Relaxed point defects in TlPO4 (I41/amd)

Each is one defect in a periodic cell, named by the atoms that it adds and removes. Nearby atoms may have rearranged, and its site needn't be the most stable one. Unless it was free, the lattice is the bulk crystal's, which may come from another functional.

One O vacancy (O47P12Tl12, charge +2), loosely relaxed in r2SCAN+rVV10:
71
Lattice="6.8968 -6.8968 0 3.4484 -3.4484 8.9641 -3.4484 -10.3452 2.988" pbc="T T T"
Tl -0.063 -1.883 0.739
P 3.549 -5.2 0.777
O 0.197 -4.044 1.256
O 3.483 -10.841 1.648
O 3.597 -3.962 1.677
O 3.432 -6.349 1.812
Tl 3.377 -8.541 2.234
P 0.062 -5.244 2.222
O 5.687 -8.647 2.704
O 1.155 -1.51 2.688
O -1.338 -8.734 2.828
O 1.064 -8.61 2.793
O 5.736 -12.093 3.137
O -1.189 -12.05 3.187
O 1.214 -11.925 3.199
O 1.231 -5.325 3.232
Tl 3.467 -11.916 3.607
P 6.89 -8.654 3.684
P -0.119 -8.633 3.79
Tl 3.434 -5.107 3.807
O 3.443 -9.671 4.154
O 3.428 -14.239 4.39
O 3.454 -7.298 4.383
O 7.024 -9.893 4.569
O -0.162 -7.425 4.738
O -0.058 -9.81 4.779
O 6.775 -7.549 4.77
Tl 6.93 -12.106 5.197
Tl -0.047 -12.045 5.2
P 3.443 -8.558 5.241
O 2.215 -11.776 5.605
O 4.644 -11.785 5.579
P 3.424 -14.756 5.806
O 4.647 -5.062 5.849
O 2.241 -4.967 5.842
O 2.262 -8.679 6.23
O 4.641 -8.708 6.232
O 2.216 -15.559 6.262
O 4.618 -15.575 6.262
P 3.431 -11.973 6.488
Tl 6.942 -8.764 6.721
Tl 0.031 -8.636 6.753
P 3.439 -5.099 6.802
O 3.436 -13.516 6.898
O 6.861 -13.29 7.22
O -0.052 -13.228 7.161
O 6.742 -10.925 7.206
O 0.075 -10.861 7.292
O 3.391 -6.371 7.682
O 3.445 -11.163 7.763
O 3.453 -3.961 7.897
P 0.013 -12.079 8.212
P 6.821 -12.106 8.21
Tl 3.52 -8.681 8.209
Tl 3.459 -15.812 8.358
O 5.745 -15.569 8.726
O 5.835 -8.663 8.715
O 1.265 -8.635 8.743
O 8.226 -8.835 8.808
O 5.714 -18.955 9.2
O 1.208 -12.235 9.182
O 5.622 -12.164 9.191
O 8.014 -12.01 9.176
P 6.95 -15.527 9.688
Tl 3.397 -12.137 9.778
O 3.457 -14.383 10.122
O 3.489 -9.869 10.167
O 3.552 -16.803 10.349
O 6.938 -16.706 10.702
Tl 6.882 -18.895 11.232
P 3.474 -15.52 11.212

One O vacancy (O47P12Tl12, charge +1, atomic moments summing to 0.9 μB), loosely relaxed in r2SCAN+rVV10:
71
Lattice="6.8968 -6.8968 0 3.4484 -3.4484 8.9641 -3.4484 -10.3452 2.988" pbc="T T T"
Tl -0.047 -1.862 0.713
P 3.39 -5.202 0.769
O 0.106 -4.006 1.295
O 3.462 -10.8 1.627
O 3.441 -3.963 1.67
O 3.352 -6.35 1.815
Tl 3.428 -8.547 2.214
P 0.016 -5.214 2.243
O 5.717 -8.595 2.676
O 1.181 -1.485 2.69
O -1.155 -8.72 2.828
O 1.228 -8.603 2.817
O 5.705 -12.086 3.189
O -1.193 -12.009 3.206
O 1.209 -11.949 3.203
O 1.196 -5.294 3.233
Tl 3.459 -11.917 3.609
P 6.91 -8.624 3.673
P 0.04 -8.632 3.797
Tl 3.417 -5.131 3.78
O 3.504 -9.713 4.136
O 3.547 -7.344 4.365
O 3.433 -14.091 4.467
O 7.016 -9.872 4.541
O 0.055 -9.812 4.793
O 6.79 -7.527 4.764
O -0.024 -7.426 4.751
Tl 6.917 -12.092 5.208
Tl -0.033 -12.049 5.221
P 3.519 -8.604 5.225
O 4.648 -11.768 5.629
O 2.211 -11.739 5.635
P 3.418 -14.676 5.843
O 4.661 -5.155 5.816
O 2.257 -5.125 5.794
O 2.206 -15.504 6.24
O 4.705 -8.766 6.21
O 2.318 -8.705 6.195
O 4.622 -15.506 6.266
P 3.425 -11.927 6.52
Tl 6.948 -8.745 6.729
Tl 0.055 -8.649 6.748
P 3.451 -5.243 6.763
O 3.413 -13.465 6.97
O -0.042 -13.253 7.153
O 6.827 -13.296 7.22
O 6.784 -10.923 7.181
O 0.066 -10.877 7.305
O 3.427 -6.504 7.647
O 3.431 -11.106 7.791
O 3.437 -4.107 7.836
P 0.017 -12.108 8.227
P 6.802 -12.102 8.194
Tl 3.478 -8.722 8.204
Tl 3.467 -15.802 8.351
O 5.725 -15.544 8.714
O 5.658 -8.681 8.739
O 1.238 -8.587 8.714
O 8.031 -8.793 8.77
O 1.23 -12.281 9.145
O 5.706 -19 9.171
O 5.596 -12.127 9.153
O 8.002 -12.027 9.158
P 6.929 -15.496 9.682
Tl 3.39 -12.108 9.803
O 3.458 -14.377 10.132
O 3.427 -9.847 10.208
O 3.495 -16.795 10.36
O 6.942 -16.667 10.675
P 3.461 -15.509 11.22
Tl 6.874 -18.97 11.344

One Tl vacancy (O48P12Tl11, charge -3), loosely relaxed in r2SCAN+rVV10:
71
Lattice="6.8968 -6.8968 0 3.4484 -3.4484 8.9641 -3.4484 -10.3452 2.988" pbc="T T T"
Tl 0.009 -1.708 0.739
P 3.454 -5.228 0.754
O 0.094 -3.984 1.229
O 3.433 -10.832 1.602
O 3.46 -6.429 1.71
O 3.449 -4.025 1.722
P 0.043 -5.169 2.241
Tl 3.477 -8.788 2.304
O -1.183 -8.633 2.757
O 1.206 -8.617 2.762
O 5.754 -8.63 2.76
O 1.261 -1.733 2.774
O 5.733 -12.036 3.15
O -1.253 -12.09 3.22
O 1.158 -12.11 3.153
O 1.248 -5.178 3.217
P 0.01 -8.626 3.734
P 6.956 -8.623 3.729
Tl 3.434 -5.181 3.742
O 3.481 -7.369 4.246
O 3.449 -16.767 4.256
O 3.424 -14.356 4.313
O 3.489 -9.78 4.328
O 0.005 -9.82 4.709
O 6.933 -9.811 4.716
O 0.007 -7.433 4.711
O 6.931 -7.428 4.705
P 3.446 -15.56 5.228
Tl 0.17 -12.092 5.169
Tl 6.74 -12.065 5.17
P 3.469 -8.567 5.231
O 2.196 -5.142 5.755
O 4.602 -5.133 5.754
O 2.214 -12.069 5.875
O 4.692 -12.081 5.865
O 2.261 -15.595 6.241
O 4.649 -15.577 6.207
O 2.263 -8.533 6.207
O 4.653 -8.519 6.242
P 3.456 -12.062 6.705
Tl -0.002 -8.622 6.737
Tl 6.908 -8.628 6.724
P 3.395 -5.114 6.722
O -0.015 -13.27 7.234
O 6.925 -13.256 7.248
O -0.008 -10.88 7.244
O 6.914 -10.866 7.242
O 3.455 -13.258 7.744
O 3.461 -10.857 7.725
O 3.409 -6.319 7.694
O 3.411 -3.913 7.684
Tl 3.45 -15.494 8.218
P -0.005 -12.076 8.214
P 6.907 -12.061 8.221
Tl 3.43 -8.617 8.217
O 5.691 -15.514 8.694
O 5.709 -8.66 8.738
O 8.091 -8.652 8.733
O 1.196 -8.617 8.701
O 5.697 -18.978 9.191
O 1.19 -12.087 9.187
O 5.711 -12.052 9.19
O 8.1 -12.048 9.203
P 6.889 -15.517 9.726
Tl 3.457 -12.065 9.696
O 3.357 -16.719 10.194
O 3.377 -14.33 10.231
O 3.509 -9.82 10.224
O 6.884 -16.758 10.557
P 3.398 -15.536 11.207
Tl 6.899 -18.806 11.263

One Tl vacancy (O48P12Tl11, charge -2, atomic moments summing to 0.9 μB), loosely relaxed in r2SCAN+rVV10:
71
Lattice="6.8968 -6.8968 0 3.4484 -3.4484 8.9641 -3.4484 -10.3452 2.988" pbc="T T T"
Tl -0.004 -1.709 0.738
P 3.463 -5.232 0.751
O 0.09 -3.983 1.23
O 3.435 -10.851 1.638
O 3.471 -6.433 1.71
O 3.461 -4.029 1.72
P 0.046 -5.174 2.233
Tl 3.477 -8.755 2.31
O -1.181 -8.634 2.757
O 1.207 -8.616 2.764
O 5.757 -8.644 2.76
O 1.264 -1.746 2.775
O -1.265 -12.08 3.204
O 1.144 -12.108 3.164
O 5.744 -12.045 3.161
O 1.256 -5.187 3.201
P 0.012 -8.627 3.736
P 6.959 -8.634 3.732
Tl 3.44 -5.171 3.743
O 3.464 -16.775 4.273
O 3.433 -14.363 4.308
O 3.488 -9.769 4.317
O 3.476 -7.359 4.26
O 0.002 -9.821 4.71
O 6.939 -9.82 4.723
O 0.007 -7.433 4.713
O 6.932 -7.437 4.705
P 3.452 -15.561 5.236
Tl 0.129 -12.093 5.161
Tl 6.777 -12.07 5.164
P 3.469 -8.564 5.235
O 2.188 -5.124 5.75
O 2.239 -12.064 5.827
O 4.669 -12.073 5.832
O 4.593 -5.115 5.759
O 2.263 -15.593 6.242
O 4.646 -15.567 6.228
O 2.267 -8.54 6.219
O 4.656 -8.522 6.242
P 3.452 -12.059 6.719
Tl 0.002 -8.623 6.73
Tl 6.915 -8.636 6.725
P 3.383 -5.1 6.723
O 0.021 -13.25 7.231
O 6.891 -13.269 7.237
O 0.03 -10.866 7.231
O 6.878 -10.884 7.246
O 3.445 -13.257 7.722
O 3.456 -10.855 7.709
O 3.394 -6.307 7.692
O 3.392 -3.902 7.691
Tl 3.431 -15.515 8.222
P 0.016 -12.056 8.212
P 6.882 -12.08 8.221
Tl 3.448 -8.593 8.214
O 5.694 -15.518 8.715
O 5.716 -8.663 8.739
O 8.1 -8.661 8.726
O 1.197 -8.614 8.719
O 5.713 -18.945 9.181
O 1.205 -12.058 9.197
O 5.691 -12.086 9.199
O 8.076 -12.08 9.202
P 6.892 -15.516 9.718
Tl 3.454 -12.067 9.708
O 3.358 -16.723 10.196
O 3.387 -14.334 10.215
O 3.501 -9.818 10.207
O 6.886 -16.741 10.591
P 3.394 -15.534 11.201
Tl 6.902 -18.837 11.27

One P vacancy (O48P11Tl12, charge -5), loosely relaxed in r2SCAN+rVV10:
71
Lattice="6.8968 -6.8968 0 3.4484 -3.4484 8.9641 -3.4484 -10.3452 2.988" pbc="T T T"
P 3.362 -5.097 0.741
Tl -0.007 -1.701 0.694
O 0.021 -3.989 1.279
O 3.265 -6.343 1.61
O 3.344 -3.906 1.702
O 3.676 -10.828 1.814
Tl 3.506 -8.584 2.24
P 0.092 -5.178 2.256
Tl 3.466 -15.531 2.681
O 1.31 -8.755 2.699
O 5.73 -8.851 2.835
O -1.065 -8.641 2.791
O 1.267 -1.895 2.795
O -1.191 -12.19 3.076
O 1.178 -12.002 3.074
O 1.303 -5.137 3.183
O 5.813 -12.08 3.258
Tl 3.443 -12.128 3.678
P 6.957 -8.762 3.737
P 0.148 -8.679 3.726
Tl 3.503 -5.17 3.796
O 3.53 -17.001 4.209
O 3.484 -14.07 4.21
O 3.458 -7.538 4.211
O 3.448 -9.925 4.293
O 0.255 -7.448 4.617
O 0.143 -9.883 4.673
O 6.94 -7.544 4.663
O 6.994 -9.921 4.771
Tl -0.004 -12.069 5.224
Tl 6.856 -12.13 5.233
P 3.455 -8.71 5.216
O 2.2 -5.409 5.65
O 2.179 -11.954 5.763
O 4.62 -11.886 5.878
O 4.624 -5.405 5.988
O 4.929 -15.466 6.242
O 4.659 -8.658 6.174
O 2.261 -8.65 6.182
O 1.998 -15.577 6.256
P 3.365 -11.973 6.733
Tl 6.949 -8.539 6.714
P 3.326 -5.243 6.724
Tl -0.025 -8.623 6.77
O 6.873 -13.13 7.21
O 6.861 -10.739 7.306
O -0.072 -13.257 7.389
O 0.1 -10.888 7.365
O 3.142 -3.957 7.477
O 3.333 -13.173 7.678
Tl 3.468 -15.526 7.776
O 3.288 -10.796 7.754
O 3.178 -6.382 7.798
P 6.79 -11.961 8.215
Tl 3.434 -8.599 8.219
P -0.01 -12.065 8.361
O 1.212 -8.378 8.637
O 5.637 -8.476 8.681
O 8.013 -8.535 8.764
O 5.686 -15.241 8.954
O 5.559 -12.018 9.113
O 7.951 -12.029 9.234
O 5.687 -18.845 9.298
O 1.159 -12.152 9.355
P 6.971 -15.411 9.711
Tl 3.362 -12.122 9.717
O 3.541 -16.685 10.061
O 3.332 -14.316 10.121
O 3.512 -9.835 10.271
O 7.137 -16.701 10.461
P 3.439 -15.518 11.057

One P vacancy (O48P11Tl12, charge -4, atomic moments summing to 0.8 μB), loosely relaxed in r2SCAN+rVV10:
71
Lattice="6.8968 -6.8968 0 3.4484 -3.4484 8.9641 -3.4484 -10.3452 2.988" pbc="T T T"
P 3.38 -5.094 0.737
Tl -0.001 -1.694 0.694
O -0.005 -3.98 1.278
O 3.295 -6.34 1.612
O 3.354 -3.903 1.7
O 3.615 -10.871 1.805
Tl 3.497 -8.596 2.234
P 0.067 -5.171 2.253
O 1.287 -8.722 2.704
O 5.721 -8.817 2.826
O -1.092 -8.596 2.79
O 1.254 -1.863 2.79
O -1.171 -12.16 3.101
O 1.204 -12.029 3.105
O 1.28 -5.127 3.182
O 5.788 -12.089 3.261
Tl 3.454 -12.122 3.71
P 0.123 -8.653 3.728
P 6.945 -8.725 3.733
Tl 3.508 -5.174 3.768
O 3.499 -16.968 4.173
O 3.455 -7.527 4.205
O 3.487 -14.139 4.331
O 3.437 -9.911 4.284
O 0.22 -7.431 4.636
O 0.117 -9.863 4.671
O 6.934 -7.506 4.66
O 6.977 -9.885 4.769
Tl -0.012 -12.06 5.229
Tl 6.892 -12.096 5.237
P 3.448 -8.696 5.214
O 2.23 -5.411 5.639
O 2.197 -11.972 5.756
O 4.627 -11.912 5.846
O 4.655 -5.412 5.949
O 2.03 -15.49 6.249
O 4.883 -15.429 6.219
O 4.652 -8.653 6.173
O 2.253 -8.642 6.184
P 3.385 -11.979 6.73
Tl 6.937 -8.537 6.71
P 3.364 -5.258 6.705
Tl -0.037 -8.61 6.758
O 6.883 -13.155 7.212
O 0.071 -10.877 7.341
O 6.883 -10.763 7.304
O -0.057 -13.251 7.368
O 3.194 -3.973 7.463
O 3.363 -13.171 7.689
O 3.319 -10.797 7.738
Tl 3.445 -15.505 7.841
O 3.222 -6.39 7.784
P 6.811 -11.986 8.219
Tl 3.434 -8.6 8.217
P -0.014 -12.058 8.337
O 1.189 -8.484 8.673
O 5.654 -8.488 8.679
O 8.039 -8.508 8.762
O 5.669 -15.345 8.921
O 5.583 -12.036 9.126
O 7.973 -12.059 9.236
O 5.689 -18.864 9.288
O 1.162 -12.117 9.331
P 6.934 -15.48 9.73
Tl 3.376 -12.106 9.719
O 3.536 -16.684 10.085
O 3.376 -14.312 10.143
O 3.497 -9.825 10.262
O 7.06 -16.742 10.56
P 3.461 -15.518 11.083
Tl 6.913 -19.042 11.555

One interstitial O atom (O49P12Tl12, charge -2), loosely relaxed in r2SCAN+rVV10:
73
Lattice="6.8968 -6.8968 0 3.4484 -3.4484 8.9641 -3.4484 -10.3452 2.988" pbc="T T T"
P 3.463 -5.185 0.709
Tl 0.042 -1.824 0.708
O 0.273 -4.193 1.142
O 3.362 -3.975 1.647
O 3.442 -6.366 1.73
O 3.369 -10.912 1.75
P 0.08 -5.31 2.194
Tl 3.744 -8.581 2.27
O 5.794 -9.398 2.425
O -1.154 -8.763 2.743
O 1.023 -1.502 2.747
O 1.25 -8.733 2.77
O 5.727 -12.149 3.081
O 1.228 -5.216 3.245
O -1.17 -12.011 3.259
O 1.203 -12.049 3.272
O 5.424 -7.463 3.609
Tl 3.44 -12.034 3.716
P 0.039 -8.676 3.72
P 6.609 -8.474 3.664
Tl 3.525 -5.273 3.716
O 3.305 -16.662 4.242
O 3.59 -14.277 4.153
O 3.471 -9.747 4.271
O 2.941 -7.358 4.448
O 6.652 -9.712 4.673
O -0.02 -7.45 4.655
O 0.035 -9.841 4.751
O 7.356 -7.464 4.91
Tl 6.896 -12.005 5.144
P 3.435 -15.443 5.171
Tl -0.103 -12.063 5.277
P 3.316 -8.579 5.271
O 4.659 -12.138 5.658
O 4.632 -5.243 5.69
O 2.269 -12.088 5.796
O 2.241 -4.956 5.793
O 4.632 -15.558 6.134
O 2.252 -15.178 6.116
O 4.55 -8.462 6.191
O 2.186 -8.868 6.312
P 3.504 -12.134 6.707
Tl 6.944 -8.656 6.675
Tl -0.023 -8.609 6.715
P 3.451 -5.16 6.708
O 0.029 -13.295 7.178
O 6.951 -13.261 7.18
O 6.74 -10.891 7.152
O 0.015 -10.896 7.303
O 3.372 -6.389 7.628
O 3.582 -13.34 7.67
O 3.616 -10.949 7.686
O 3.677 -4.013 7.716
Tl 3.442 -15.705 8.17
P 0.09 -12.133 8.215
P 6.928 -12.062 8.155
Tl 3.488 -8.731 8.196
O 5.743 -15.477 8.682
O 5.757 -8.767 8.658
O 8.131 -8.637 8.744
O 1.25 -8.575 8.815
O 8.184 -11.885 8.991
O 1.338 -12.136 9.112
O 5.841 -19.154 9.244
O 5.824 -12.14 9.228
P 6.908 -15.534 9.709
Tl 3.595 -12.207 9.706
O 3.48 -14.424 10.184
O 3.549 -10.008 10.263
O 3.424 -16.794 10.374
O 6.835 -16.767 10.618
Tl 6.975 -19.007 11.189
P 3.475 -15.552 11.242

One interstitial O atom (O49P12Tl12, charge -1, atomic moments summing to 0.9 μB), loosely relaxed in r2SCAN+rVV10:
73
Lattice="6.8968 -6.8968 0 3.4484 -3.4484 8.9641 -3.4484 -10.3452 2.988" pbc="T T T"
P 3.453 -5.206 0.729
Tl 0.027 -1.772 0.711
O 0.172 -4.123 1.176
O 3.403 -10.915 1.732
O 3.453 -6.389 1.742
O 3.377 -3.993 1.67
Tl 3.552 -8.637 2.236
P 0.05 -5.271 2.203
O 5.731 -9.275 2.469
O 1.222 -8.737 2.742
O -1.172 -8.723 2.75
O 1.087 -1.584 2.754
O 5.713 -12.125 3.118
O 1.21 -5.196 3.238
O -1.176 -12.032 3.259
O 1.204 -12.049 3.259
O 5.56 -7.519 3.525
Tl 3.447 -12.059 3.716
P 0.026 -8.671 3.719
P 6.76 -8.496 3.732
Tl 3.486 -5.23 3.719
O 3.341 -16.682 4.241
O 3.545 -14.296 4.178
O 3.497 -9.783 4.255
O 3.059 -7.406 4.327
O 0.025 -9.841 4.736
O 6.736 -9.735 4.691
O 0.014 -7.449 4.657
O 7.34 -7.446 4.915
P 3.44 -15.469 5.189
Tl 6.901 -12.036 5.165
P 3.365 -8.596 5.24
Tl -0.048 -12.073 5.262
O 4.667 -12.141 5.678
O 4.65 -5.286 5.695
O 2.275 -12.071 5.771
O 2.26 -5.024 5.768
O 4.642 -15.555 6.149
O 2.257 -15.27 6.154
O 4.591 -8.462 6.163
O 2.216 -8.806 6.27
P 3.5 -12.109 6.703
Tl 6.943 -8.654 6.712
Tl -0.007 -8.623 6.71
P 3.468 -5.183 6.704
O 0.055 -13.292 7.192
O 6.959 -13.273 7.188
O 6.786 -10.896 7.164
O -0.002 -10.898 7.285
O 3.532 -13.308 7.677
O 3.591 -10.915 7.672
O 3.378 -6.391 7.654
O 3.65 -4.012 7.692
Tl 3.468 -15.625 8.197
P 0.077 -12.121 8.216
P 6.919 -12.075 8.161
Tl 3.483 -8.69 8.191
O 5.733 -15.481 8.683
O 5.732 -8.752 8.689
O 8.112 -8.654 8.747
O 1.235 -8.62 8.78
O 1.311 -12.096 9.131
O 8.14 -11.935 9.062
O 5.822 -19.144 9.238
O 5.768 -12.145 9.191
P 6.905 -15.545 9.697
Tl 3.527 -12.164 9.693
O 3.466 -14.398 10.198
O 3.434 -16.777 10.345
O 3.531 -9.954 10.252
O 6.833 -16.762 10.63
Tl 6.951 -19.004 11.193
P 3.465 -15.545 11.237

One interstitial Tl atom (O48P12Tl13, charge +3), loosely relaxed in r2SCAN+rVV10:
73
Lattice="6.8968 -6.8968 0 3.4484 -3.4484 8.9641 -3.4484 -10.3452 2.988" pbc="T T T"
P 3.444 -5.089 0.763
O 0.423 -4.098 1.446
O 3.602 -10.595 1.599
O 3.486 -6.261 1.762
O 3.38 -3.93 1.781
Tl 3.227 -8.373 2.295
P 0.134 -5.35 2.323
O 5.668 -8.763 2.739
O 1.251 -1.55 2.699
O 1.027 -8.602 2.753
O -1.387 -8.785 2.894
O -1.01 -12.376 3.067
O 1.375 -12.071 3.217
O 5.798 -12.057 3.224
O 1.276 -5.535 3.341
P 6.921 -8.606 3.641
Tl -2.264 -10.83 3.721
Tl 3.587 -11.938 3.761
P -0.106 -8.682 3.775
Tl 3.468 -5.107 3.855
O 3.468 -14.229 4.218
O 3.288 -9.759 4.193
O 3.42 -7.374 4.298
O 3.024 -16.604 4.424
O -0.119 -9.965 4.649
O 7.122 -9.797 4.601
O 6.731 -7.406 4.604
O -0.09 -7.521 4.785
P 3.394 -8.609 5.229
P 3.322 -15.342 5.281
Tl 0.229 -12.175 5.296
Tl 6.976 -12.028 5.266
O 2.36 -12.176 5.748
O 4.722 -12.023 5.746
O 4.704 -5.25 5.881
O 2.298 -5.043 5.863
O 4.635 -8.709 6.141
O 4.573 -15.52 6.166
O 2.232 -8.603 6.243
O 2.18 -15.143 6.286
Tl 6.894 -8.565 6.619
P 3.536 -12.111 6.731
Tl 0.01 -8.571 6.729
P 3.499 -5.14 6.838
O 0.18 -10.796 7.224
O 6.693 -10.727 7.16
O 0.034 -13.196 7.327
O 6.893 -13.131 7.321
O 3.619 -13.287 7.729
O 3.401 -10.926 7.701
O 3.416 -6.372 7.782
O 3.557 -3.888 7.752
Tl 3.479 -15.529 8.196
P 0.045 -11.955 8.236
P 6.782 -11.867 8.188
Tl 3.627 -8.809 8.167
O 5.882 -15.433 8.675
O 5.734 -8.587 8.705
O 8.065 -8.476 8.732
O 1.427 -8.363 8.834
O 8.035 -11.631 9.078
O 5.7 -18.736 9.151
O 5.644 -11.886 9.232
O 1.182 -11.971 9.298
P 7.03 -15.328 9.693
Tl 9.206 -13.216 9.73
Tl 3.384 -12.139 9.704
O 3.806 -16.713 10.104
O 3.437 -9.915 10.241
O 3.57 -14.33 10.263
O 7.019 -16.468 10.714
P 3.695 -15.577 11.145
Tl 6.726 -18.658 11.162

One interstitial Tl atom (O48P12Tl13, charge +1), loosely relaxed in r2SCAN+rVV10:
73
Lattice="6.8968 -6.8968 0 3.4484 -3.4484 8.9641 -3.4484 -10.3452 2.988" pbc="T T T"
P 3.485 -5.044 0.7
Tl 0.115 -1.478 0.727
O 0.307 -4.574 1.098
O 3.24 -3.844 1.607
O 3.383 -10.936 1.705
O 0.661 -6.94 1.72
O 3.616 -6.177 1.768
Tl 5.421 -10.05 2.097
Tl 2.873 -8.166 2.139
P 0.292 -5.574 2.266
O -1.168 -8.715 2.746
O 1.194 -1.545 2.784
O 5.827 -12.332 3.012
O 1.197 -9.214 3.002
O 1.159 -12.096 3.229
O -1.181 -11.83 3.224
O 5.712 -7.835 3.269
O 1.293 -5.12 3.359
Tl 3.293 -12.044 3.744
P -0.036 -8.766 3.798
Tl 3.519 -5.114 3.771
P 7.004 -8.306 3.879
O 3.711 -9.774 4.061
O 3.409 -16.526 4.225
O 3.159 -7.402 4.195
O 3.583 -14.166 4.252
O 6.871 -9.669 4.629
O 0.095 -7.486 4.641
O -0.281 -9.839 4.893
P 3.484 -8.633 5.087
P 3.453 -15.344 5.231
Tl 6.91 -12.078 5.213
Tl -0.025 -12.032 5.27
O 4.646 -11.978 5.683
O 4.637 -5.289 5.727
O 2.248 -11.889 5.763
O 2.241 -5.095 5.802
O 4.683 -8.425 6.033
O 2.305 -8.87 6.071
O 4.618 -15.449 6.225
O 2.236 -15.253 6.162
P 3.474 -11.968 6.704
Tl 6.971 -8.665 6.744
Tl 0.022 -8.632 6.743
P 3.448 -5.209 6.733
O 6.779 -10.925 7.148
O 0.113 -13.264 7.219
O 6.948 -13.304 7.243
O -0.054 -10.879 7.343
O 3.432 -13.209 7.616
O 3.532 -10.82 7.738
O 3.372 -6.391 7.715
O 3.599 -3.98 7.663
O 3.98 -17.654 7.984
Tl 3.549 -8.614 8.008
Tl 3.44 -15.529 8.194
P 0.016 -12.108 8.244
P 6.831 -12.084 8.178
O 5.724 -15.503 8.687
O 5.809 -8.83 8.655
O 1.253 -8.686 8.807
O 8.171 -8.418 8.77
O 5.579 -12.178 9.106
O 5.759 -19.2 9.242
O 1.218 -12.019 9.213
O 7.947 -11.878 9.205
P 6.883 -15.607 9.679
Tl 3.339 -12.242 9.673
O 3.512 -14.421 10.118
O 3.262 -16.789 10.38
O 6.79 -16.775 10.661
Tl 6.929 -18.937 11.21
P 3.417 -15.54 11.212

One interstitial Tl atom (O48P12Tl13, charge +2, atomic moments summing to 0.9 μB), loosely relaxed in r2SCAN+rVV10:
73
Lattice="6.8968 -6.8968 0 3.4484 -3.4484 8.9641 -3.4484 -10.3452 2.988" pbc="T T T"
P 3.522 -5.045 0.704
Tl 0.184 -1.397 0.708
O 0.238 -4.431 1.159
O 0.619 -6.834 1.649
O 3.339 -10.929 1.662
O 3.474 -3.852 1.656
O 3.598 -6.189 1.752
Tl 5.303 -10.107 1.955
Tl 2.762 -8.101 2.186
P 0.276 -5.505 2.294
O -1.24 -8.596 2.736
O 1.209 -1.804 2.721
O 1.096 -9.18 2.95
O 5.718 -8.183 3.035
O 5.818 -12.269 3.056
O -1.174 -12.094 3.156
O 1.178 -11.989 3.232
O 1.312 -5.117 3.364
Tl 3.317 -12.034 3.784
P -0.114 -8.74 3.787
P 7.024 -8.494 3.812
Tl 3.543 -5.079 3.791
O 3.65 -9.777 4.067
O 3.227 -7.387 4.199
O 3.53 -16.51 4.259
O 3.284 -14.159 4.336
O 6.885 -9.762 4.691
O 0.092 -7.485 4.656
O -0.393 -9.85 4.824
O 7.297 -7.354 4.786
P 3.484 -8.635 5.097
Tl 0.029 -12.031 5.238
P 3.459 -15.344 5.28
Tl 6.921 -12.096 5.27
O 4.665 -11.996 5.703
O 2.269 -11.786 5.795
O 4.639 -5.325 5.785
O 2.241 -5.083 5.804
O 4.694 -8.448 6.034
O 2.303 -8.813 6.095
O 4.667 -15.256 6.211
O 2.291 -15.528 6.286
P 3.493 -11.926 6.726
Tl 6.954 -8.663 6.72
Tl 0.033 -8.64 6.726
P 3.438 -5.194 6.75
O 0.172 -13.248 7.241
O -0.092 -10.875 7.245
O 6.832 -10.923 7.249
O 6.974 -13.319 7.294
O 3.388 -13.169 7.637
O 3.59 -3.934 7.653
O 3.611 -10.78 7.76
O 3.329 -6.348 7.775
Tl 3.553 -8.578 8.039
Tl 3.475 -15.52 8.214
P 0.01 -12.064 8.216
P 6.878 -12.106 8.238
O 5.726 -15.598 8.675
O 5.787 -8.643 8.686
O 8.167 -8.564 8.714
O 1.259 -8.738 8.848
O 5.728 -19.121 9.184
O 5.62 -12.188 9.162
O 1.187 -11.89 9.198
O 8.025 -11.951 9.262
P 6.869 -15.646 9.685
Tl 3.303 -12.205 9.675
O 3.446 -14.393 10.134
O 3.549 -16.771 10.263
O 6.779 -16.751 10.741
Tl 6.886 -18.91 11.203
P 3.472 -15.555 11.177

One interstitial P atom (O48P13Tl12, charge +5), loosely relaxed in r2SCAN+rVV10:
73
Lattice="6.8968 -6.8968 0 3.4484 -3.4484 8.9641 -3.4484 -10.3452 2.988" pbc="T T T"
Tl -0.337 -2.129 0.573
P 3.384 -5.177 0.735
O 0.253 -4.148 1.162
O 3.055 -10.734 1.693
O 3.195 -3.979 1.702
O 3.701 -6.31 1.752
Tl 3.418 -8.544 2.234
P -0.029 -5.286 2.191
O 5.974 -8.535 2.656
O 1.061 -8.639 2.777
O 5.707 -11.848 3.139
O 1.149 -5.508 3.16
O -1.389 -8.954 3.325
O 0.939 -11.907 3.369
O -1.515 -11.442 3.431
Tl 3.519 -12.003 3.668
P 7.118 -8.43 3.671
Tl 3.369 -5.222 3.709
P 0.062 -8.603 3.878
O 3.27 -14.423 4.133
O 3.504 -16.876 4.241
O 3.505 -9.83 4.169
O 3.486 -7.464 4.239
O 7.482 -9.705 4.365
P -1.745 -10.195 4.557
O -0.092 -9.937 4.848
O 6.867 -7.36 4.773
O 0.125 -7.473 4.868
P 3.345 -15.512 5.168
Tl 6.967 -11.895 5.157
P 3.535 -8.675 5.198
Tl 0.395 -12.325 5.418
O 2.518 -12.295 5.637
O 4.839 -12.109 5.643
O 2.221 -5.177 5.641
O 4.796 -15.817 5.732
O -1.942 -11.374 5.745
O 4.595 -5.15 5.671
O 2.346 -8.754 6.201
O 4.745 -8.718 6.151
O 2.343 -15.498 6.267
P 3.685 -12.198 6.655
Tl 6.897 -8.542 6.719
P 3.394 -5.157 6.657
Tl 0.185 -8.451 6.906
O 6.948 -10.773 7.153
O 0.127 -13.233 7.347
O 6.788 -13.155 7.283
O 0.379 -10.806 7.295
O 3.739 -13.405 7.609
O 3.515 -10.996 7.596
O 3.368 -6.436 7.552
O 3.34 -4.005 7.664
P 6.809 -11.93 8.185
Tl 3.498 -8.793 8.166
P 0.143 -11.968 8.263
Tl 3.345 -15.5 8.399
O 5.59 -15.612 8.682
O 7.999 -8.429 8.674
O 5.661 -8.897 8.763
O 1.117 -8.369 8.894
O 5.755 -18.756 9.117
O 7.973 -11.929 9.218
O 5.645 -11.794 9.193
O 1.259 -12.101 9.359
Tl 3.495 -12.078 9.611
P 6.722 -15.397 9.746
O 3.151 -9.939 10.222
O 3.327 -14.199 10.314
O 2.879 -16.573 10.645
O 6.789 -16.587 10.746
Tl 6.732 -18.928 11.1
P 3.191 -15.297 11.379
